Relaxed crystal structures

NbRuS4 (R-3m), relaxed in r2SCAN+rVV10:
{"group": "R-3m", "cell": {"a": 3.357, "c": 34.832}, "sites": [["Ru", "3a", 0, 0, 0], ["Nb", "3b", 0, 0, 0.5], ["S", "6c", 0, 0, 0.1226], ["S", "6c", 0, 0, 0.2935]]}

NbRuS4 (Pnma), relaxed in r2SCAN+rVV10:
{"group": "Pnma", "cell": {"a": 20.402, "b": 3.471, "c": 5.829}, "sites": [["Nb", "4c", 0.0632, 0.25, 0.5988], ["Ru", "4c", 0.3035, 0.25, 0.5764], ["S", "4c", 0.3578, 0.25, 0.9492], ["S", "4c", 0.1271, 0.25, 0.9459], ["S", "4c", 0.2599, 0.25, 0.2096], ["S", "4c", 1.0072, 0.25, 0.2311]]}

ZrRuS4 (Pnma), no spin, relaxed in r2SCAN+rVV10:
{"group": "Pnma", "cell": {"a": 21.146, "b": 3.66, "c": 5.785}, "sites": [["Zr", "4c", 0.0704, 0.25, 0.6053], ["Ru", "4c", 0.3, 0.25, 0.5715], ["S", "4c", 0.3488, 0.25, 0.9467], ["S", "4c", 0.1345, 0.25, 0.9579], ["S", "4c", 0.2599, 0.25, 0.1985], ["S", "4c", 0.9988, 0.25, 0.243]]}

NbRuS4 (C2/m), relaxed in r2SCAN+rVV10:
{"group": "C2/m", "cell": {"a": 12.164, "b": 3.354, "c": 11.437, "beta": 101.46}, "sites": [["Nb", "4i", 0.2535, 0, 0.1534], ["Ru", "4i", 0.2576, 0.5, 0.3606], ["S", "4i", 0.3902, 0, 0.3324], ["S", "4i", 0.3529, 0.5, 0.5662], ["S", "4i", 0.3827, 0, 0.8178], ["S", "4i", 0.3646, 0.5, 0.0675]]}

NbRuS4 (C2/m), relaxed in r2SCAN+rVV10:
{"group": "C2/m", "cell": {"a": 11.497, "b": 6.668, "c": 8.213, "beta": 133.94}, "sites": [["Nb", "4i", 0.2186, 0, -0.0015], ["Ru", "4g", 0, 0.2107, 0], ["S", "4i", 0.0696, 0, 0.2846], ["S", "8j", 0.2889, 0.254, 0.2513], ["S", "4i", 0.5152, 0, 0.1973]]}

NbRuS4 (Pc), relaxed in r2SCAN+rVV10:
{"group": "Pc", "cell": {"a": 5.673, "b": 37.521, "c": 5.724, "beta": 89.8}, "sites": [["Ru", "2a", -0.0049, 0.0372, 0.0018], ["Ru", "2a", 0.495, 0.0373, 0.5015], ["S", "2a", 0.8828, 0.054, 0.6145], ["S", "2a", 0.3827, 0.0539, 0.8887], ["S", "2a", 0.1075, 0.0207, 0.3884], ["S", "2a", 0.6073, 0.0206, 0.1145], ["Ru", "2a", -0.0046, 0.1122, 0.5014], ["Ru", "2a", 0.4946, 0.1117, 0.0016], ["S", "2a", 0.8823, 0.0951, 0.1151], ["S", "2a", 0.3824, 0.0951, 0.3881], ["S", "2a", 0.1075, 0.1284, 0.8893], ["S", "2a", 0.6059, 0.1283, 0.6131], ["Ru", "2a", 0, 0.1852, 0], ["Ru", "2a", 0.5011, 0.1856, 0.5055], ["S", "2a", 0.8782, 0.2008, 0.6218], ["S", "2a", 0.3843, 0.2017, 0.8851], ["S", "2a", 0.1122, 0.1704, 0.3831], ["S", "2a", 0.6103, 0.17, 0.1137], ["Nb", "2a", 0.6358, 0.2574, 0.716], ["S", "2a", 0.893, 0.2471, 0.069], ["S", "2a", 0.3809, 0.2471, 0.4036], ["Nb", "2a", 0.6655, 0.2943, 0.2238], ["S", "2a", 0.9285, 0.2959, 0.5734], ["S", "2a", 0.3711, 0.2957, 0.9203], ["Nb", "2a", 0.6579, 0.3401, 0.7586], ["S", "2a", 0.9287, 0.3407, 0.0895], ["S", "2a", 0.3935, 0.3393, 0.4142], ["Nb", "2a", 0.6553, 0.3854, 0.2854], ["S", "2a", 0.9392, 0.3855, 0.5944], ["S", "2a", 0.387, 0.3854, 0.9265], ["Nb", "2a", 0.6503, 0.4272, 0.7574], ["S", "2a", 0.924, 0.4307, 0.087], ["S", "2a", 0.3955, 0.4319, 0.4123], ["Nb", "2a", 0.6615, 0.4782, 0.2057], ["S", "2a", 0.9143, 0.4766, 0.5718], ["S", "2a", 0.3844, 0.4774, 0.8969]]}

NbRuS4 (Imm2), relaxed in r2SCAN+rVV10:
{"group": "Imm2", "cell": {"a": 6.63, "b": 6.907, "c": 9.653}, "sites": [["Ru", "4c", 0.2106, 0, 0.104], ["Nb", "4d", 0, 0.2387, 0.8938], ["S", "4d", 0, 0.2661, 0.1378], ["S", "4c", 0.2586, 0, 0.8593], ["S", "4c", 0.2399, 0, 0.3585], ["S", "4d", 0, 0.2848, 0.625]]}

NbRuS4 (P-1), relaxed in r2SCAN+rVV10:
{"group": "P-1", "cell": {"a": 6.667, "b": 5.737, "c": 6.886, "alpha": 65.64, "beta": 74.55, "gamma": 90.12}, "sites": [["Nb", "2i", 0.3267, 0.7695, 0.0013], ["Ru", "2i", 0.102, 0.2068, 0.0039], ["S", "2i", 0.8103, 0.9287, 0.2803], ["S", "2i", 0.3069, 0.9674, 0.2443], ["S", "2i", 0.0415, 0.4464, 0.2392], ["S", "2i", 0.571, 0.4929, 0.2145]]}

NbRuS4 (C2/m), relaxed in r2SCAN+rVV10:
{"group": "C2/m", "cell": {"a": 11.488, "b": 6.672, "c": 5.974, "beta": 85.84}, "sites": [["Nb", "4i", 0.2193, 0, 0.0049], ["Ru", "4g", 0, 0.2111, 0], ["S", "4i", 0.0847, 0, 0.7203], ["S", "8j", 0.1546, 0.2569, 0.2501], ["S", "4i", 0.4112, 0, 0.1987]]}

NbRuS4 (P1), relaxed in r2SCAN+rVV10:
{"group": "P1", "cell": {"a": 5.678, "b": 40.933, "c": 5.736, "alpha": 89.59, "beta": 89.75, "gamma": 89.81}, "sites": [["Ru", "1a", 0.995, 0.0342, 0.002], ["Ru", "1a", 0.495, 0.0342, 0.5019], ["S", "1a", 0.8822, 0.0496, 0.6141], ["S", "1a", 0.3824, 0.0495, 0.8883], ["S", "1a", 0.1077, 0.0191, 0.3895], ["S", "1a", 0.6075, 0.019, 0.1156], ["Ru", "1a", 0.9936, 0.1028, 0.4979], ["Ru", "1a", 0.493, 0.1025, -0.0014], ["S", "1a", 0.881, 0.0873, 0.1127], ["S", "1a", 0.3814, 0.0873, 0.3858], ["S", "1a", 0.1054, 0.1177, 0.8848], ["S", "1a", 0.6046, 0.1177, 0.6096], ["Ru", "1a", -0.0034, 0.1699, -0.0077], ["Ru", "1a", 0.499, 0.1704, 0.499], ["S", "1a", 0.8781, 0.1848, 0.6097], ["S", "1a", 0.3792, 0.1846, 0.8779], ["S", "1a", 0.1074, 0.1561, 0.3775], ["S", "1a", 0.6066, 0.1559, 0.1082], ["Nb", "1a", 0.6194, 0.2375, 0.7216], ["S", "1a", 0.878, 0.2255, 0.061], ["S", "1a", 0.3737, 0.2265, 0.4021], ["Nb", "1a", 0.6481, 0.2692, 0.1943], ["S", "1a", 0.8957, 0.2724, 0.5655], ["S", "1a", 0.3464, 0.2726, 0.9055], ["Ru", "1a", 0.6355, 0.3111, 0.7536], ["S", "1a", 0.8918, 0.313, 0.0879], ["S", "1a", 0.3819, 0.3089, 0.4206], ["Nb", "1a", 0.6325, 0.3523, 0.3221], ["S", "1a", 0.9183, 0.3512, 0.6164], ["S", "1a", 0.3782, 0.3506, 0.9436], ["Nb", "1a", 0.6255, 0.3895, 0.7841], ["S", "1a", 0.904, 0.3928, 0.1055], ["S", "1a", 0.3791, 0.3955, 0.4289], ["Nb", "1a", 0.6443, 0.4373, 0.2112], ["S", "1a", 0.8927, 0.4354, 0.5843], ["S", "1a", 0.3648, 0.4363, 0.9058], ["Nb", "1a", 0.6458, 0.4771, 0.7124], ["S", "1a", 0.8943, 0.4789, 0.0825], ["S", "1a", 0.3646, 0.4778, 0.4054], ["Ru", "1a", 0.9966, 0.966, 0.5055], ["Ru", "1a", 0.4966, 0.9659, 0.0053], ["S", "1a", 0.8847, 0.9506, 0.1193], ["S", "1a", 0.3847, 0.9507, 0.3934], ["S", "1a", 0.1086, 0.9811, 0.8915], ["S", "1a", 0.6084, 0.9812, 0.6175], ["Ru", "1a", 0.9985, 0.8975, 0.0084], ["Ru", "1a", 0.498, 0.8976, 0.5088], ["S", "1a", 0.8853, 0.9129, 0.6216], ["S", "1a", 0.3855, 0.9129, 0.8946], ["S", "1a", 0.1109, 0.8824, 0.397], ["S", "1a", 0.6108, 0.8825, 0.1215], ["Ru", "1a", 0.0047, 0.8303, 0.5096], ["Ru", "1a", 0.5079, 0.83, 0.0151], ["S", "1a", 0.8882, 0.8156, 0.1268], ["S", "1a", 0.3873, 0.8155, 0.3959], ["S", "1a", 0.1143, 0.8441, 0.8938], ["S", "1a", 0.6157, 0.8443, 0.624], ["Nb", "1a", 0.6276, 0.7629, 0.2703], ["S", "1a", 0.8859, 0.7732, 0.5791], ["S", "1a", 0.3959, 0.7742, 0.9231], ["Nb", "1a", 0.6268, 0.729, 0.7594], ["S", "1a", 0.9072, 0.7283, 0.0779], ["S", "1a", 0.3497, 0.7273, 0.421], ["Nb", "1a", 0.621, 0.6865, 0.216], ["S", "1a", 0.8861, 0.688, 0.5748], ["S", "1a", 0.3488, 0.6871, 0.8999], ["Nb", "1a", 0.6277, 0.646, 0.711], ["S", "1a", 0.896, 0.646, 0.0704], ["S", "1a", 0.3452, 0.646, 0.4047], ["Nb", "1a", 0.6351, 0.607, 0.2546], ["S", "1a", 0.8955, 0.6036, 0.5897], ["S", "1a", 0.3639, 0.6047, 0.9169], ["Nb", "1a", 0.6303, 0.5625, 0.8028], ["S", "1a", 0.9124, 0.5626, 0.104], ["S", "1a", 0.3719, 0.5628, 0.4316], ["Nb", "1a", 0.6263, 0.5233, 0.2766], ["S", "1a", 0.904, 0.5214, 0.5976], ["S", "1a", 0.3776, 0.5196, 0.9214]]}

NbRuS4 (P-1), relaxed in r2SCAN+rVV10:
{"group": "P-1", "cell": {"a": 5.68, "b": 38.082, "c": 5.717, "alpha": 89.86, "beta": 89.82, "gamma": 87.9}, "sites": [["Ru", "1a", 0, 0, 0], ["Ru", "1f", 0.5, 0, 0.5], ["S", "2i", 0.8838, 0.0165, 0.6125], ["S", "2i", 0.3837, 0.0165, 0.8869], ["Ru", "2i", 0.9808, 0.074, 0.499], ["Ru", "2i", 0.4822, 0.0734, -0.0022], ["S", "2i", 0.8733, 0.0572, 0.1121], ["S", "2i", 0.3735, 0.057, 0.3855], ["S", "2i", 0.0909, 0.09, 0.886], ["S", "2i", 0.5896, 0.0894, 0.6104], ["Ru", "2i", 0.9729, 0.1466, -0.0017], ["Ru", "2i", 0.4661, 0.1453, 0.5012], ["S", "2i", 0.0842, 0.1312, 0.3823], ["S", "2i", 0.5844, 0.131, 0.1116], ["S", "2i", 0.837, 0.1629, 0.6189], ["S", "2i", 0.354, 0.1623, 0.8805], ["Ru", "2i", 0.5857, 0.2175, 0.7586], ["S", "2i", 0.8473, 0.2049, 0.0787], ["S", "2i", 0.3359, 0.2057, 0.4367], ["Nb", "2i", 0.5953, 0.2457, 0.2549], ["S", "2i", 0.8603, 0.2535, 0.5875], ["S", "2i", 0.2995, 0.2531, 0.9383], ["Nb", "2i", 0.5712, 0.292, 0.7711], ["S", "2i", 0.8234, 0.2974, 0.0988], ["S", "2i", 0.3185, 0.296, 0.424], ["Nb", "2i", 0.5403, 0.3466, 0.2853], ["S", "2i", 0.8096, 0.343, 0.6003], ["S", "2i", 0.3023, 0.3416, 0.9235], ["Nb", "2i", 0.5283, 0.3909, 0.7567], ["S", "2i", 0.7984, 0.3876, 0.0892], ["S", "2i", 0.2555, 0.3886, 0.4178], ["Nb", "2i", 0.5142, 0.4343, 0.2191], ["S", "2i", 0.7787, 0.4332, 0.5781], ["S", "2i", 0.2349, 0.4336, 0.9062], ["Nb", "2i", 0.5023, 0.4788, 0.7298], ["S", "2i", 0.7727, 0.4779, 0.079], ["S", "2i", 0.2279, 0.4773, 0.4087]]}

NbRuS4 (Pm), relaxed in r2SCAN+rVV10:
{"group": "Pm", "cell": {"a": 5.748, "b": 6.6, "c": 6.007, "beta": 89.77}, "sites": [["Ru", "2c", 0, 0.2194, 0], ["Nb", "1a", 0.4139, 0, 0.0111], ["Nb", "1b", 0.4094, 0.5, 0.0107], ["S", "2c", 0.2972, 0.2493, 0.2826], ["S", "1a", 0.796, 0, 0.2393], ["S", "1b", 0.8157, 0.5, 0.197], ["S", "1a", 0.1298, 0, 0.7221], ["S", "1b", 0.1056, 0.5, 0.7513], ["S", "2c", 0.6404, 0.2459, 0.787]]}

NbRuS4 (C2/m), relaxed in r2SCAN:
{"group": "C2/m", "cell": {"a": 11.526, "b": 6.692, "c": 8.473, "beta": 132.73}, "sites": [["Nb", "4i", 0.2193, 0, 0.0007], ["Ru", "4g", 0, 0.2108, 0], ["S", "4i", 0.0626, 0, 0.27], ["S", "8j", 0.2831, 0.2548, 0.2383], ["S", "4i", 0.5114, 0, 0.1878]]}

NbRuS4 (C2/c), relaxed in r2SCAN+rVV10:
{"group": "C2/c", "cell": {"a": 11.546, "b": 6.647, "c": 13.093, "beta": 116.46}, "sites": [["Ru", "8f", 0.1442, 0.1448, 0.4996], ["Nb", "8f", 0.1402, 0.4206, -0.0003], ["S", "8f", 0.0919, 0.1224, 0.1], ["S", "8f", 0.1046, 0.3679, 0.6264], ["S", "8f", 0.141, 0.1231, 0.8736], ["S", "8f", 0.1425, 0.359, 0.3565]]}
